Relaxed structures: P-4m2 CdZnTe2(100) [zincblende (110)] on P-3m1 HfSe2(0001)

5 cells of CdZnTe2(100) on 12 of HfSe2(0001), with [021] along [11-20]; the film is strained by +3.4% and +0.2% in the plane and −1.0% along its normal. The learned potential PET-MAD placed the film on the substrate, for up to three pairs of terminations. DFT then relaxed up to 6 Å on each side of the interface, with the rest of the substrate held and the rest of the film rigid, and the same atoms of each slab alone.

The interface (25 Cd, 48 Hf, 96 Se, 50 Te and 25 Zn atoms), relaxed in r2SCAN+rVV10:
244
Lattice="-11.2643 0 0 3.7548 -13.0069 0 0 0 60.48" pbc="T T F"
Se -5.635 -11.924 7.743
Se -1.88 -11.924 7.743
Se 1.875 -11.924 7.743
Se -7.512 -8.672 7.743
Se -3.757 -8.672 7.743
Se -0.003 -8.672 7.743
Se -9.389 -5.421 7.743
Se -5.635 -5.421 7.743
Se -1.88 -5.421 7.743
Se -7.512 -2.169 7.743
Se -3.757 -2.169 7.743
Se -0.002 -2.169 7.743
Hf -5.636 -9.761 9.298
Hf -1.882 -9.761 9.298
Hf 1.873 -9.761 9.298
Hf -7.514 -6.51 9.298
Hf -3.759 -6.51 9.298
Hf -0.004 -6.51 9.298
Hf -9.391 -3.258 9.298
Hf -5.636 -3.258 9.298
Hf -1.881 -3.258 9.298
Hf -7.514 -0.006 9.298
Hf -3.759 -0.006 9.298
Hf -0.004 -0.006 9.298
Se -7.511 -10.837 10.848
Se -3.756 -10.837 10.848
Se -0.002 -10.837 10.848
Se -5.634 -7.585 10.848
Se -1.879 -7.585 10.848
Se 1.876 -7.585 10.848
Se -7.511 -4.333 10.848
Se -3.756 -4.333 10.848
Se -0.002 -4.333 10.848
Se -9.389 -1.082 10.848
Se -5.634 -1.082 10.848
Se -1.879 -1.082 10.848
Se -5.632 -11.923 13.955
Se -1.877 -11.923 13.955
Se 1.877 -11.923 13.955
Se -7.51 -8.671 13.955
Se -3.755 -8.671 13.955
Se 0 -8.671 13.955
Se -9.387 -5.42 13.955
Se -5.632 -5.42 13.955
Se -1.877 -5.42 13.955
Se -7.51 -2.168 13.955
Se -3.755 -2.168 13.955
Se 0 -2.168 13.955
Hf -5.632 -9.755 15.51
Hf -1.877 -9.755 15.51
Hf 1.877 -9.755 15.51
Hf -7.51 -6.503 15.51
Hf -3.755 -6.503 15.51
Hf 0 -6.503 15.51
Hf -9.387 -3.252 15.51
Hf -5.632 -3.252 15.51
Hf -1.877 -3.252 15.51
Hf -7.51 0 15.51
Hf -3.755 0 15.51
Hf 0 0 15.51
Se -7.509 -10.839 17.065
Se -3.755 -10.839 17.065
Se 0 -10.839 17.065
Se -5.632 -7.587 17.065
Se -1.877 -7.587 17.065
Se 1.877 -7.587 17.065
Se -7.51 -4.336 17.065
Se -3.755 -4.336 17.065
Se 0 -4.336 17.065
Se -9.387 -1.084 17.065
Se -5.632 -1.084 17.065
Se -1.877 -1.084 17.065
Se -5.632 -11.923 20.145
Se -1.877 -11.923 20.145
Se 1.877 -11.923 20.145
Se -7.51 -8.671 20.145
Se -3.755 -8.671 20.145
Se 0 -8.671 20.145
Se -9.387 -5.42 20.145
Se -5.632 -5.42 20.145
Se -1.877 -5.42 20.145
Se -7.51 -2.168 20.145
Se -3.755 -2.168 20.145
Se 0 -2.168 20.145
Hf -5.632 -9.755 21.7
Hf -1.877 -9.755 21.7
Hf 1.877 -9.755 21.7
Hf -7.51 -6.503 21.7
Hf -3.755 -6.503 21.7
Hf 0 -6.503 21.7
Hf -9.387 -3.252 21.7
Hf -5.632 -3.252 21.7
Hf -1.877 -3.252 21.7
Hf -7.51 0 21.7
Hf -3.755 0 21.7
Hf 0 0 21.7
Se -7.509 -10.839 23.255
Se -3.755 -10.839 23.255
Se 0 -10.839 23.255
Se -5.632 -7.587 23.255
Se -1.877 -7.587 23.255
Se 1.877 -7.587 23.255
Se -7.51 -4.336 23.255
Se -3.755 -4.336 23.255
Se 0 -4.336 23.255
Se -9.387 -1.084 23.255
Se -5.632 -1.084 23.255
Se -1.877 -1.084 23.255
Se -5.658 -11.918 26.333
Se -1.866 -11.916 26.307
Se -3.773 -8.662 26.311
Se 0.025 -8.658 26.349
Se -5.643 -5.419 26.315
Se -1.867 -5.404 26.334
Se -7.533 -2.158 26.317
Se -3.746 -2.155 26.323
Se 1.877 -11.899 26.364
Se -7.528 -8.658 26.352
Se -9.399 -5.41 26.359
Se 0.003 -2.154 26.355
Hf -3.754 -12.993 27.859
Hf -0.01 -12.999 27.895
Hf 3.745 -12.996 27.915
Hf -5.638 -9.743 27.884
Hf -1.883 -9.742 27.857
Hf 1.877 -9.745 27.94
Hf -7.509 -6.488 27.902
Hf -3.76 -6.493 27.867
Hf -0.012 -6.495 27.913
Hf -9.388 -3.242 27.914
Hf -5.636 -3.235 27.852
Hf -1.883 -3.244 27.899
Se -3.744 -10.835 29.397
Se -1.905 -7.587 29.413
Se -7.489 -4.308 29.423
Se -3.771 -4.331 29.434
Se -5.648 -1.073 29.424
Se -1.898 -1.082 29.45
Se -7.496 -10.824 29.476
Se -0.025 -10.829 29.473
Se -5.629 -7.576 29.459
Se 1.878 -7.566 29.488
Se -0.006 -4.324 29.482
Se -9.377 -1.063 29.474
Te 2.959 -12.901 32.742
Te -4.527 -2.528 32.731
Te -4.565 -10.281 32.766
Te -0.757 -7.725 32.772
Te -8.308 -5.133 32.771
Cd -5.607 -12.784 33.309
Cd -1.863 -10.189 33.339
Cd -5.609 -4.996 33.341
Cd -1.839 -2.378 33.347
Cd 1.931 -7.62 33.358
Te -0.521 -11.952 35
Zn 2.201 -11.842 35.004
Te -8.018 -9.362 35.04
Zn -5.308 -9.232 35.034
Te -4.269 -6.746 35.015
Zn -1.551 -6.631 35.007
Te -0.519 -4.144 35.016
Zn -9.07 -4.028 35.009
Te -8.032 -1.539 34.986
Zn -5.312 -1.431 34.972
Cd -1.591 -10.531 37.213
Te -4.439 -10.447 37.233
Cd 2.153 -7.916 37.224
Te -0.692 -7.837 37.224
Cd -5.347 -5.317 37.219
Te -8.197 -5.229 37.223
Cd -1.608 -2.724 37.221
Te -4.455 -2.623 37.209
Cd -9.105 -0.131 37.208
Te -0.691 -0.037 37.222
Te -0.523 -11.938 39.405
Zn 2.185 -11.811 39.406
Te -8.032 -9.337 39.405
Zn -5.325 -9.21 39.406
Te -4.277 -6.735 39.405
Zn -1.57 -6.608 39.406
Te -0.523 -4.134 39.405
Zn -9.079 -4.007 39.406
Te -8.032 -1.533 39.405
Zn -5.325 -1.405 39.406
Cd -1.597 -10.518 41.598
Te -4.443 -10.435 41.597
Cd 2.158 -7.916 41.598
Te -0.688 -7.834 41.597
Cd -5.352 -5.315 41.598
Te -8.198 -5.232 41.597
Cd -1.597 -2.713 41.598
Te -4.443 -2.631 41.597
Cd -9.106 -0.112 41.598
Te -0.688 -0.03 41.597
Te -0.523 -11.938 43.79
Zn 2.185 -11.811 43.79
Te -8.032 -9.337 43.79
Zn -5.325 -9.21 43.79
Te -4.277 -6.735 43.79
Zn -1.57 -6.608 43.79
Te -0.523 -4.134 43.79
Zn -9.079 -4.007 43.79
Te -8.032 -1.533 43.79
Zn -5.325 -1.405 43.79
Cd -1.597 -10.518 45.983
Te -4.443 -10.435 45.982
Cd 2.158 -7.916 45.983
Te -0.688 -7.834 45.982
Cd -5.352 -5.315 45.983
Te -8.198 -5.232 45.982
Cd -1.597 -2.713 45.983
Te -4.443 -2.631 45.982
Cd -9.106 -0.112 45.983
Te -0.688 -0.03 45.982
Te -0.523 -11.938 48.175
Zn 2.185 -11.811 48.175
Te -8.032 -9.337 48.175
Zn -5.325 -9.21 48.175
Te -4.277 -6.735 48.175
Zn -1.57 -6.608 48.175
Te -0.523 -4.134 48.175
Zn -9.079 -4.007 48.175
Te -8.032 -1.533 48.175
Zn -5.325 -1.405 48.175
Te -4.415 -10.478 50.319
Te -0.661 -7.877 50.319
Te -8.17 -5.275 50.319
Te -4.415 -2.674 50.319
Te -0.661 -0.073 50.319
Cd -1.561 -10.569 50.455
Cd 2.194 -7.968 50.455
Cd -5.316 -5.366 50.455
Cd -1.561 -2.765 50.455
Cd -9.07 -0.164 50.455
Zn 1.915 -11.471 52.002
Zn -5.595 -8.87 52.002
Zn -1.84 -6.268 52.002
Zn -9.35 -3.667 52.002
Zn -5.595 -1.066 52.002
Te -0.581 -11.877 52.757
Te -8.091 -9.276 52.757
Te -4.336 -6.675 52.757
Te -0.581 -4.073 52.757
Te -8.091 -1.472 52.757

The strained slab of P-4m2 CdZnTe2(100) [zincblende (110)] alone (25 Cd, 50 Te and 25 Zn atoms), relaxed in r2SCAN+rVV10:
100
Lattice="-11.2643 0 0 3.7548 -13.0069 0 0 0 33.6" pbc="T T F"
Te 2.953 -12.883 6.786
Te -4.556 -10.281 6.785
Te -0.801 -7.681 6.783
Te -8.31 -5.079 6.784
Te -4.556 -2.478 6.784
Cd -5.644 -12.726 7.489
Cd -1.89 -10.125 7.489
Cd 1.867 -7.523 7.489
Cd -5.641 -4.922 7.487
Cd -1.888 -2.32 7.488
Zn 2.184 -11.802 9.04
Zn -5.325 -9.2 9.039
Zn -1.57 -6.6 9.038
Zn -9.08 -4 9.039
Zn -5.325 -1.398 9.039
Te -0.529 -11.928 9.097
Te -8.037 -9.325 9.097
Te -4.282 -6.723 9.096
Te -0.528 -4.123 9.097
Te -8.037 -1.523 9.096
Cd -1.606 -10.51 11.308
Te -4.453 -10.422 11.264
Cd 2.148 -7.908 11.309
Te -0.698 -7.82 11.265
Cd -5.361 -5.307 11.308
Te -8.207 -5.22 11.265
Cd -1.606 -2.706 11.308
Te -4.453 -2.618 11.265
Cd -9.116 -0.105 11.308
Te -0.697 -0.016 11.265
Te -0.512 -11.939 13.465
Zn 2.195 -11.812 13.465
Te -8.022 -9.338 13.465
Zn -5.314 -9.21 13.465
Te -4.267 -6.736 13.465
Zn -1.56 -6.609 13.465
Te -0.512 -4.135 13.465
Zn -9.069 -4.008 13.465
Te -8.022 -1.534 13.465
Zn -5.314 -1.406 13.465
Cd -1.586 -10.519 15.658
Te -4.433 -10.436 15.657
Cd 2.168 -7.917 15.658
Te -0.678 -7.835 15.657
Cd -5.341 -5.316 15.658
Te -8.188 -5.233 15.657
Cd -1.587 -2.714 15.658
Te -4.433 -2.632 15.657
Cd -9.096 -0.113 15.658
Te -0.678 -0.031 15.657
Te -0.512 -11.939 17.85
Zn 2.195 -11.812 17.85
Te -8.022 -9.338 17.85
Zn -5.314 -9.21 17.85
Te -4.267 -6.736 17.85
Zn -1.56 -6.609 17.85
Te -0.512 -4.135 17.85
Zn -9.069 -4.008 17.85
Te -8.022 -1.534 17.85
Zn -5.314 -1.406 17.85
Cd -1.586 -10.519 20.043
Te -4.433 -10.436 20.042
Cd 2.168 -7.917 20.043
Te -0.678 -7.835 20.042
Cd -5.341 -5.316 20.043
Te -8.188 -5.233 20.042
Cd -1.587 -2.714 20.043
Te -4.433 -2.632 20.042
Cd -9.096 -0.113 20.043
Te -0.678 -0.031 20.042
Te -0.512 -11.939 22.235
Zn 2.195 -11.812 22.235
Te -8.022 -9.338 22.235
Zn -5.314 -9.21 22.235
Te -4.267 -6.736 22.235
Zn -1.56 -6.609 22.235
Te -0.512 -4.135 22.235
Zn -9.069 -4.008 22.235
Te -8.022 -1.534 22.235
Zn -5.314 -1.406 22.235
Te -4.405 -10.479 24.379
Te -0.651 -7.878 24.379
Te -8.16 -5.276 24.379
Te -4.405 -2.675 24.379
Te -0.65 -0.074 24.379
Cd -1.55 -10.57 24.515
Cd 2.204 -7.969 24.515
Cd -5.305 -5.367 24.515
Cd -1.55 -2.766 24.515
Cd -9.06 -0.165 24.515
Zn 1.925 -11.472 26.062
Zn -5.585 -8.87 26.062
Zn -1.83 -6.269 26.062
Zn -9.339 -3.668 26.062
Zn -5.585 -1.066 26.062
Te -0.571 -11.878 26.817
Te -8.08 -9.277 26.817
Te -4.326 -6.676 26.817
Te -0.571 -4.074 26.817
Te -8.08 -1.473 26.817

The interface (25 Cd, 48 Hf, 96 Se, 50 Te and 25 Zn atoms), relaxed in r2SCAN+rVV10:
244
Lattice="-11.2643 0 0 3.7548 -13.0069 0 0 0 60.48" pbc="T T F"
Se -5.635 -11.924 7.684
Se -1.88 -11.924 7.684
Se 1.875 -11.924 7.684
Se -7.512 -8.672 7.684
Se -3.757 -8.672 7.684
Se -0.003 -8.672 7.684
Se -9.389 -5.421 7.684
Se -5.635 -5.421 7.684
Se -1.88 -5.421 7.684
Se -7.512 -2.169 7.684
Se -3.757 -2.169 7.684
Se -0.002 -2.169 7.684
Hf -5.636 -9.761 9.238
Hf -1.882 -9.761 9.238
Hf 1.873 -9.761 9.238
Hf -7.514 -6.51 9.238
Hf -3.759 -6.51 9.238
Hf -0.004 -6.51 9.238
Hf -9.391 -3.258 9.238
Hf -5.636 -3.258 9.238
Hf -1.881 -3.258 9.238
Hf -7.514 -0.006 9.238
Hf -3.759 -0.006 9.238
Hf -0.004 -0.006 9.238
Se -7.511 -10.837 10.789
Se -3.756 -10.837 10.789
Se -0.002 -10.837 10.789
Se -5.634 -7.585 10.789
Se -1.879 -7.585 10.789
Se 1.876 -7.585 10.789
Se -7.511 -4.333 10.789
Se -3.756 -4.333 10.789
Se -0.002 -4.333 10.789
Se -9.389 -1.082 10.789
Se -5.634 -1.082 10.789
Se -1.879 -1.082 10.789
Se -5.632 -11.923 13.895
Se -1.877 -11.923 13.895
Se 1.877 -11.923 13.895
Se -7.51 -8.671 13.895
Se -3.755 -8.671 13.895
Se 0 -8.671 13.895
Se -9.387 -5.42 13.895
Se -5.632 -5.42 13.895
Se -1.877 -5.42 13.895
Se -7.51 -2.168 13.895
Se -3.755 -2.168 13.895
Se 0 -2.168 13.895
Hf -5.632 -9.755 15.45
Hf -1.877 -9.755 15.45
Hf 1.877 -9.755 15.45
Hf -7.51 -6.503 15.45
Hf -3.755 -6.503 15.45
Hf 0 -6.503 15.45
Hf -9.387 -3.252 15.45
Hf -5.632 -3.252 15.45
Hf -1.877 -3.252 15.45
Hf -7.51 0 15.45
Hf -3.755 0 15.45
Hf 0 0 15.45
Se -7.509 -10.839 17.006
Se -3.755 -10.839 17.006
Se 0 -10.839 17.006
Se -5.632 -7.587 17.006
Se -1.877 -7.587 17.006
Se 1.877 -7.587 17.006
Se -7.51 -4.336 17.006
Se -3.755 -4.336 17.006
Se 0 -4.336 17.006
Se -9.387 -1.084 17.006
Se -5.632 -1.084 17.006
Se -1.877 -1.084 17.006
Se -5.632 -11.923 20.085
Se -1.877 -11.923 20.085
Se 1.877 -11.923 20.085
Se -7.51 -8.671 20.085
Se -3.755 -8.671 20.085
Se 0 -8.671 20.085
Se -9.387 -5.42 20.085
Se -5.632 -5.42 20.085
Se -1.877 -5.42 20.085
Se -7.51 -2.168 20.085
Se -3.755 -2.168 20.085
Se 0 -2.168 20.085
Hf -5.632 -9.755 21.64
Hf -1.877 -9.755 21.64
Hf 1.877 -9.755 21.64
Hf -7.51 -6.503 21.64
Hf -3.755 -6.503 21.64
Hf 0 -6.503 21.64
Hf -9.387 -3.252 21.64
Hf -5.632 -3.252 21.64
Hf -1.877 -3.252 21.64
Hf -7.51 0 21.64
Hf -3.755 0 21.64
Hf 0 0 21.64
Se -7.509 -10.839 23.196
Se -3.755 -10.839 23.196
Se 0 -10.839 23.196
Se -5.632 -7.587 23.196
Se -1.877 -7.587 23.196
Se 1.877 -7.587 23.196
Se -7.51 -4.336 23.196
Se -3.755 -4.336 23.196
Se 0 -4.336 23.196
Se -9.387 -1.084 23.196
Se -5.632 -1.084 23.196
Se -1.877 -1.084 23.196
Se -5.611 -11.93 26.27
Se -1.876 -11.917 26.313
Se 1.859 -11.932 26.278
Se -7.512 -8.674 26.268
Se -3.733 -8.672 26.301
Se -0.011 -8.675 26.29
Se -9.384 -5.431 26.267
Se -5.619 -5.419 26.295
Se -1.888 -5.426 26.297
Se -7.492 -2.166 26.285
Se -3.756 -2.169 26.3
Se -0.008 -2.173 26.261
Hf -5.631 -9.758 27.824
Hf 1.879 -9.758 27.828
Hf -7.51 -6.509 27.828
Hf 0.005 -6.504 27.837
Hf -9.383 -3.251 27.81
Hf -1.872 -3.255 27.847
Hf -11.26 -0.005 27.808
Hf -1.871 -9.757 27.882
Hf -3.758 -6.51 27.865
Hf -5.63 -3.258 27.861
Hf -7.512 -0.006 27.858
Hf -3.756 -0.004 27.859
Se -7.502 -10.852 29.348
Se -3.767 -10.84 29.426
Se 0.02 -10.837 29.418
Se -5.649 -7.6 29.387
Se -1.865 -7.579 29.428
Se 1.88 -7.593 29.404
Se -7.521 -4.346 29.392
Se -3.747 -4.337 29.429
Se 0.019 -4.326 29.363
Se -9.399 -1.091 29.387
Se -5.638 -1.092 29.416
Se -1.863 -1.083 29.409
Te -0.398 -12.921 32.756
Te -7.928 -10.279 32.815
Te -4.131 -7.728 32.775
Te -0.408 -5.144 32.812
Te -7.901 -2.516 32.751
Zn 2.094 -12.499 33.512
Zn -5.411 -9.907 33.515
Zn -1.647 -7.341 33.548
Zn -9.161 -4.708 33.507
Zn -5.401 -2.112 33.501
Cd -1.391 -11.618 35.042
Cd -5.141 -6.399 35.041
Cd -8.896 -1.195 35.029
Cd 2.361 -8.979 35.101
Cd -1.397 -3.789 35.067
Te -4.24 -11.515 35.203
Te -0.482 -8.935 35.238
Te -7.989 -6.299 35.212
Te -4.243 -3.709 35.208
Te -0.483 -1.104 35.197
Te -0.346 -12.981 37.323
Te -7.847 -10.384 37.34
Te -4.104 -7.773 37.322
Te -0.343 -5.174 37.33
Te -7.859 -2.563 37.317
Zn 2.365 -12.862 37.375
Zn -5.138 -10.256 37.378
Zn -1.397 -7.651 37.386
Zn -8.896 -5.043 37.383
Zn -5.15 -2.451 37.38
Cd -1.405 -11.575 39.544
Te -4.251 -11.493 39.543
Cd 2.35 -8.974 39.544
Te -0.496 -8.892 39.543
Cd -5.16 -6.373 39.544
Te -8.006 -6.29 39.543
Cd -1.405 -3.771 39.544
Te -4.251 -3.689 39.543
Cd -8.915 -1.17 39.544
Te -0.496 -1.088 39.543
Te -0.331 -12.996 41.736
Zn 2.377 -12.869 41.736
Te -7.84 -10.395 41.736
Zn -5.133 -10.267 41.736
Te -4.085 -7.793 41.736
Zn -1.378 -7.666 41.736
Te -0.331 -5.192 41.736
Zn -8.888 -5.064 41.736
Te -7.84 -2.59 41.736
Zn -5.133 -2.463 41.736
Cd -1.405 -11.575 43.929
Te -4.251 -11.493 43.928
Cd 2.35 -8.974 43.929
Te -0.496 -8.892 43.928
Cd -5.16 -6.373 43.929
Te -8.006 -6.29 43.928
Cd -1.405 -3.771 43.929
Te -4.251 -3.689 43.928
Cd -8.915 -1.17 43.929
Te -0.496 -1.088 43.928
Te -0.331 -12.996 46.121
Zn 2.377 -12.869 46.121
Te -7.84 -10.395 46.121
Zn -5.133 -10.267 46.121
Te -4.085 -7.793 46.121
Zn -1.378 -7.666 46.121
Te -0.331 -5.192 46.121
Zn -8.888 -5.064 46.121
Te -7.84 -2.59 46.121
Zn -5.133 -2.463 46.121
Cd -1.405 -11.575 48.314
Te -4.251 -11.493 48.313
Cd 2.35 -8.974 48.314
Te -0.496 -8.892 48.313
Cd -5.16 -6.373 48.314
Te -8.006 -6.29 48.313
Cd -1.405 -3.771 48.314
Te -4.251 -3.689 48.313
Cd -8.915 -1.17 48.314
Te -0.496 -1.088 48.313
Te -0.324 -13.003 50.508
Zn 2.391 -12.88 50.543
Te -7.833 -10.401 50.508
Zn -5.118 -10.279 50.543
Te -4.078 -7.8 50.508
Zn -1.364 -7.678 50.543
Te -0.324 -5.198 50.508
Zn -8.873 -5.076 50.543
Te -7.833 -2.597 50.508
Zn -5.118 -2.475 50.543
Cd -1.686 -11.196 52.114
Cd 2.069 -8.594 52.114
Cd -5.441 -5.993 52.114
Cd -1.686 -3.392 52.114
Cd -9.196 -0.79 52.114
Te -4.358 -11.346 52.809
Te -0.604 -8.744 52.809
Te -8.113 -6.143 52.809
Te -4.358 -3.542 52.809
Te -0.604 -0.94 52.809

The strained slab of P-4m2 CdZnTe2(100) [zincblende (110)] alone (25 Cd, 50 Te and 25 Zn atoms), relaxed in r2SCAN+rVV10:
100
Lattice="-11.2643 0 0 3.7548 -13.0069 0 0 0 33.6" pbc="T T F"
Te -0.4 -12.918 6.78
Te -7.909 -10.317 6.78
Te -4.156 -7.715 6.781
Te -0.4 -5.114 6.781
Te -7.91 -2.512 6.779
Zn 2.094 -12.509 7.546
Zn -5.415 -9.909 7.547
Zn -1.662 -7.306 7.548
Zn -9.17 -4.705 7.546
Zn -5.417 -2.102 7.548
Cd -1.392 -11.594 9.064
Cd 2.363 -8.993 9.065
Cd -5.147 -6.392 9.065
Cd -1.392 -3.79 9.065
Cd -8.901 -1.189 9.064
Te -4.241 -11.512 9.238
Te -0.486 -8.91 9.239
Te -7.996 -6.308 9.238
Te -4.241 -3.707 9.239
Te -0.486 -1.106 9.238
Te -0.343 -12.979 11.337
Te -7.852 -10.378 11.338
Te -4.097 -7.776 11.339
Te -0.342 -5.174 11.337
Te -7.852 -2.573 11.338
Zn 2.366 -12.853 11.404
Zn -5.145 -10.252 11.404
Zn -1.388 -7.649 11.404
Zn -8.898 -5.048 11.404
Zn -5.144 -2.446 11.404
Cd -1.395 -11.58 13.556
Te -4.242 -11.497 13.554
Cd 2.36 -8.978 13.556
Te -0.487 -8.896 13.554
Cd -5.15 -6.377 13.556
Te -7.996 -6.295 13.554
Cd -1.395 -3.776 13.556
Te -4.242 -3.693 13.554
Cd -8.905 -1.174 13.556
Te -0.487 -1.092 13.554
Te -0.321 -13 15.748
Zn 2.386 -12.873 15.748
Te -7.83 -10.399 15.748
Zn -5.123 -10.271 15.748
Te -4.076 -7.797 15.748
Zn -1.368 -7.67 15.748
Te -0.321 -5.196 15.748
Zn -8.878 -5.069 15.748
Te -7.83 -2.595 15.748
Zn -5.123 -2.467 15.748
Cd -1.395 -11.58 17.94
Te -4.242 -11.497 17.939
Cd 2.36 -8.978 17.94
Te -0.487 -8.896 17.939
Cd -5.15 -6.377 17.94
Te -7.996 -6.295 17.939
Cd -1.395 -3.776 17.94
Te -4.242 -3.693 17.939
Cd -8.905 -1.174 17.94
Te -0.487 -1.092 17.939
Te -0.321 -13 20.133
Zn 2.386 -12.873 20.133
Te -7.83 -10.399 20.133
Zn -5.123 -10.271 20.133
Te -4.076 -7.797 20.133
Zn -1.368 -7.67 20.133
Te -0.321 -5.196 20.133
Zn -8.878 -5.069 20.133
Te -7.83 -2.595 20.133
Zn -5.123 -2.467 20.133
Cd -1.395 -11.58 22.325
Te -4.242 -11.497 22.324
Cd 2.36 -8.978 22.325
Te -0.487 -8.896 22.324
Cd -5.15 -6.377 22.325
Te -7.996 -6.295 22.324
Cd -1.395 -3.776 22.325
Te -4.242 -3.693 22.324
Cd -8.905 -1.174 22.325
Te -0.487 -1.092 22.324
Te -7.823 -10.405 24.52
Te -4.069 -7.804 24.52
Te -0.314 -5.203 24.52
Te -7.823 -2.601 24.52
Te -4.069 0 24.52
Zn 2.401 -12.885 24.555
Zn -5.109 -10.283 24.555
Zn -1.354 -7.682 24.555
Zn -8.863 -5.08 24.555
Zn -5.109 -2.479 24.555
Cd -1.676 -11.2 26.126
Cd 2.078 -8.598 26.126
Cd -5.431 -5.997 26.126
Cd -1.676 -3.396 26.126
Cd -9.186 -0.794 26.126
Te -4.349 -11.35 26.82
Te -0.594 -8.748 26.82
Te -8.103 -6.147 26.82
Te -4.349 -3.546 26.82
Te -0.594 -0.944 26.82
